Relaxed structures from a DFT study of interstitial Ni in HfO2 (P21/c)

They can include metastable forms, forms that only their symmetry keeps from distorting, and reference structures, such as a clean host or a free molecule. Many lattices were held, and may come from another functional. Learned potentials proposed many of the starting structures, and made any amorphous part.

A supercell with the defect (48 Hf, 1 Ni and 96 O atoms, charge +3, net moment 1 μB), relaxed in HSE06:
145
Lattice="-4.2489 10.3633 -5.2169 4.2489 10.3633 5.2169 11.0918 -5.1816 -5.2374" pbc="T T T"
Hf 7.741 5.4 -8.934
O 6.178 6.535 -7.963
O 6.66 3.859 -7.753
O 6.619 9.048 -7.702
O 8.476 6.061 -7.052
O 8.436 11.248 -7.05
O 8.496 0.881 -7.041
O 3.349 6.048 -7.018
Hf 5.082 4.972 -6.768
Hf 5.023 10.132 -6.684
Hf 7.306 2.386 -6.336
Hf 2.165 7.536 -6.294
Hf 7.31 7.567 -6.319
O 3.917 3.45 -6.052
O 9.04 8.666 -6.114
O 9.054 -1.727 -6.035
O 9.028 3.468 -6.044
O -1.2 8.65 -6.028
O 3.884 8.61 -6.004
O 10.862 -3.906 -5.354
O 5.747 1.252 -5.362
O 5.751 6.445 -5.353
O 10.848 11.627 -5.357
O 10.826 1.285 -5.292
O 0.616 6.419 -5.316
O 10.852 6.438 -5.35
O 0.611 11.632 -5.334
O 5.725 11.608 -5.304
O 6.233 3.936 -5.163
O 1.105 9.107 -5.113
O 6.205 9.099 -5.109
O 8.072 6.936 -4.457
O 8.019 1.746 -4.413
O 2.919 6.875 -4.352
O -2.155 12.119 -4.432
O 2.933 12.072 -4.421
O 8.039 12.094 -4.412
Hf 9.728 -2.393 -4.153
Hf 4.682 2.761 -4.207
Hf 9.791 8.009 -4.169
Hf 9.722 2.833 -4.15
Hf -0.466 7.993 -4.145
Hf 4.645 7.978 -4.145
Hf -0.389 13.08 -4.132
Hf 4.652 13.158 -4.127
Hf 9.762 13.181 -4.144
Hf 6.938 5.412 -3.782
Hf 6.874 0.199 -3.716
Hf 1.749 5.342 -3.707
Hf 11.971 5.402 -3.696
Hf 1.781 10.56 -3.695
Hf 6.874 10.574 -3.697
Hf 11.999 10.584 -3.712
Hf 6.863 15.758 -3.689
Hf 11.721 0.236 -3.549
O 8.633 4.376 -3.459
O 8.617 -0.849 -3.423
O 3.517 4.288 -3.412
O -1.63 9.511 -3.423
O 3.478 9.48 -3.408
O 8.606 9.498 -3.447
O 3.46 14.663 -3.422
O 8.591 14.694 -3.431
O 5.339 6.496 -2.758
O 5.309 1.318 -2.74
O 10.308 1.384 -2.661
O 0.258 6.523 -2.691
O 10.417 6.538 -2.735
O 0.206 11.687 -2.72
O 5.298 11.686 -2.711
O 10.432 11.701 -2.742
O 5.28 16.87 -2.723
O 5.905 3.788 -2.596
O 5.783 -1.359 -2.511
O 0.689 3.842 -2.485
O 10.896 3.859 -2.505
O 0.659 9.042 -2.504
O 5.777 9.009 -2.5
O 10.92 9.037 -2.524
O 0.608 14.206 -2.535
O 5.772 14.206 -2.501
O 7.575 0.803 -1.791
O 2.536 0.939 -1.823
O 7.582 6.022 -1.82
O 12.729 6.056 -1.827
O 2.496 11.219 -1.804
O 7.613 11.213 -1.815
O 2.477 16.398 -1.815
Hf 4.492 4.932 -1.717
O 2.536 5.979 -1.661
Hf 9.341 10.15 -1.559
Hf 4.232 -0.219 -1.548
Hf -0.902 4.98 -1.523
Hf 9.33 4.978 -1.53
Hf 4.215 10.145 -1.528
Hf -0.917 10.167 -1.53
Hf 4.207 15.324 -1.531
Hf -0.887 15.389 -1.514
Hf 1.282 2.346 -1.097
Hf 6.486 2.344 -1.096
Hf 1.259 7.649 -1.095
Hf 6.478 7.578 -1.095
Hf 11.549 7.563 -1.106
Hf 1.331 12.734 -1.078
Hf 6.443 12.727 -1.101
Hf 1.336 17.933 -1.085
Hf 11.527 2.414 -1.045
O 8.189 3.43 -0.835
O 13.261 3.463 -0.807
O 3.037 3.616 -0.771
O 3.02 8.62 -0.786
O 8.165 8.622 -0.832
O 3.043 13.813 -0.805
O 4.749 6.341 -0.106
O 9.981 6.44 -0.121
O 4.877 11.604 -0.104
O 5.393 3.888 0.042
Ni 2.613 5.217 0.004
O 10.46 3.928 0.116
O 0.3 3.987 0.121
O 0.253 9.095 0.109
O 5.346 9.082 0.109
O 10.457 9.102 0.094
O 0.249 14.308 0.091
O 5.357 14.281 0.117
O 0.237 19.484 0.099
O 2.077 6.78 0.779
O 7.126 6.91 0.784
O 12.283 6.915 0.795
O 2.064 12.077 0.803
O 7.195 12.079 0.776
O 2.071 17.277 0.798
Hf 3.829 8.03 1.102
Hf 8.896 7.978 1.078
Hf 3.775 13.158 1.08
Hf 6.01 5.375 1.524
Hf 6.022 10.596 1.519
O 2.594 4.409 1.65
O 2.579 9.436 1.819
O 7.719 9.487 1.799
O 2.637 14.691 1.809
O 4.426 6.53 2.49
O 4.438 11.692 2.505
O 4.924 9.044 2.71
Hf 3.338 10.136 3.696
